Relaxed structures: R-3m LaCuO2(01-12) on Pm-3m SrTiO3(100)

2 cells of LaCuO2(01-12) on 3 of SrTiO3(100), with [2-1-10] along [010]; the film is strained by +1.8% and −3.3% in the plane and +1.2% along its normal. The learned potential PET-MAD placed the film on the substrate, for up to three pairs of terminations. DFT then relaxed up to 6 Å on each side of the interface, with the rest of the substrate held and the rest of the film rigid, and the same atoms of each slab alone.

The strained slab of R-3m LaCuO2(01-12) alone (12 Cu, 12 La and 24 O atoms), relaxed in r2SCAN+rVV10:
48
Lattice="3.902 0 0 0 11.7059 0 0 0 30.24" pbc="T T F"
O 1.952 4.689 6.78
O 1.954 10.541 6.778
Cu 1.954 3.043 7.448
La 0 5.827 7.363
Cu 1.954 8.896 7.447
La 0.001 11.679 7.362
O 1.954 1.365 8.045
O 1.953 7.219 8.046
O 0.001 5.686 9.693
O 0.002 11.539 9.692
La 1.952 1.146 10.43
Cu 0.001 4.047 10.403
La 1.952 6.999 10.431
Cu 0.001 9.899 10.403
O 0.001 2.422 11.137
O 0 8.276 11.137
O 1.951 0.965 12.868
O 1.951 6.818 12.868
La 3.901 2.24 13.561
Cu 1.949 5.17 13.562
La 3.901 8.093 13.561
Cu 1.949 11.023 13.562
O 1.949 3.519 14.252
O 1.949 9.372 14.252
O 0 2.138 15.994
O 0 7.99 15.994
Cu 3.9 0.49 16.687
La 1.95 3.413 16.687
Cu 3.9 6.343 16.687
La 1.95 9.265 16.687
O 3.9 4.691 17.378
O 3.9 10.544 17.378
O 1.951 3.257 19.097
O 1.951 9.11 19.097
Cu 1.949 1.623 19.821
La 3.899 4.527 19.806
Cu 1.949 7.476 19.821
La 3.899 10.38 19.806
O 1.95 5.831 20.535
O 1.95 11.684 20.535
O 0 4.334 22.173
O 0 10.187 22.173
Cu 3.901 2.651 22.758
Cu 3.901 8.504 22.758
La 1.95 5.723 22.869
La 1.95 11.576 22.869
O 0 1.003 23.425
O 0 6.856 23.425

The interface (12 Cu, 12 La, 69 O, 15 Sr and 15 Ti atoms), relaxed in r2SCAN+rVV10:
123
Lattice="3.902 0 0 0 11.7059 0 0 0 50.4" pbc="T T F"
O 1.989 0.035 7.074
O 0.046 1.98 7.08
O 1.989 3.937 7.074
O 0.046 5.881 7.08
O 1.989 7.839 7.074
O 0.046 9.783 7.08
Ti 1.89 1.905 7.168
Ti 1.89 5.806 7.168
Ti 1.89 9.708 7.168
Sr 3.867 3.886 8.908
Sr 3.867 7.787 8.908
Sr 3.867 11.69 8.908
O 1.97 1.957 9.008
O 1.97 5.859 9.008
O 1.97 9.761 9.008
O 1.979 0.001 10.959
Ti 1.908 1.948 10.976
O 0.022 1.952 10.959
O 1.979 3.902 10.959
Ti 1.908 5.85 10.976
O 0.022 5.854 10.959
O 1.979 7.804 10.959
O 0.022 9.756 10.959
Ti 1.908 9.752 10.976
Sr 0 0 12.898
O 1.951 1.951 12.898
Sr 0 3.902 12.898
O 1.951 5.853 12.898
Sr 0 7.804 12.898
O 1.951 9.755 12.898
O 1.951 0 14.849
O 0 1.951 14.849
Ti 1.951 1.951 14.849
O 1.951 3.902 14.849
O 0 5.853 14.849
Ti 1.951 5.853 14.849
O 1.951 7.804 14.849
O 0 9.755 14.849
Ti 1.951 9.755 14.849
Sr 0 0 16.8
O 1.951 1.951 16.8
Sr 0 3.902 16.8
O 1.951 5.853 16.8
Sr 0 7.804 16.8
O 1.951 9.755 16.8
O 1.951 0 18.751
O 0 1.951 18.751
Ti 1.951 1.951 18.751
O 1.951 3.902 18.751
O 0 5.853 18.751
Ti 1.951 5.853 18.751
O 1.951 7.804 18.751
O 0 9.755 18.751
Ti 1.951 9.755 18.751
Sr 3.901 0.002 20.633
O 1.952 1.965 20.636
Sr 3.901 3.916 20.649
O 1.952 5.918 20.74
Sr 3.901 7.793 20.692
O 1.952 9.676 20.721
O 0.001 1.935 22.531
O 1.952 11.698 22.505
Ti 1.949 1.945 22.608
O 1.952 3.907 22.576
O 0.002 5.873 22.722
O 0.001 9.748 22.694
Ti 1.948 9.786 22.701
Ti 1.947 5.847 22.759
O 1.952 7.811 22.867
Sr 3.901 0.109 24.346
Sr 3.901 3.779 24.322
O 1.952 1.878 24.464
Sr 3.901 7.859 24.529
O 1.952 5.636 24.739
O 1.952 10.049 24.657
O 0.001 3.396 26.726
O 0.001 9.03 26.741
La 1.952 10.285 27.179
Cu 0.001 1.709 27.347
La 1.952 4.643 27.254
Cu 0.001 7.524 27.664
O 0.001 11.685 27.822
O 0.001 5.826 28.119
O 1.952 4.21 29.62
O 1.952 10.073 29.583
Cu 1.952 2.559 30.301
Cu 1.952 8.412 30.274
La 0.001 11.369 30.319
La 0.001 5.447 30.43
O 1.952 0.931 31.043
O 1.952 6.812 31.082
O 0.002 5.322 32.806
O 0.002 11.175 32.806
La 1.952 0.744 33.499
Cu 3.901 3.674 33.499
La 1.952 6.597 33.499
Cu 3.901 9.527 33.499
O 0 2.022 34.19
O 0 7.876 34.19
O 1.953 0.641 35.931
O 1.953 6.494 35.931
La 0.001 1.916 36.625
Cu 1.95 4.846 36.625
La 0.001 7.769 36.625
Cu 1.95 10.699 36.625
O 1.951 3.195 37.316
O 1.951 9.048 37.316
O 0.001 1.76 39.035
O 0.001 7.613 39.035
La 1.95 3.031 39.744
La 1.95 8.884 39.744
Cu 3.902 0.127 39.759
Cu 3.902 5.98 39.759
O 0.001 4.334 40.473
O 0.001 10.187 40.473
O 1.952 2.838 42.111
O 1.952 8.691 42.111
Cu 1.952 1.154 42.696
Cu 1.952 7.007 42.696
La 0.001 4.227 42.807
La 0.001 10.08 42.807
O 1.953 5.36 43.363
O 1.953 11.213 43.363
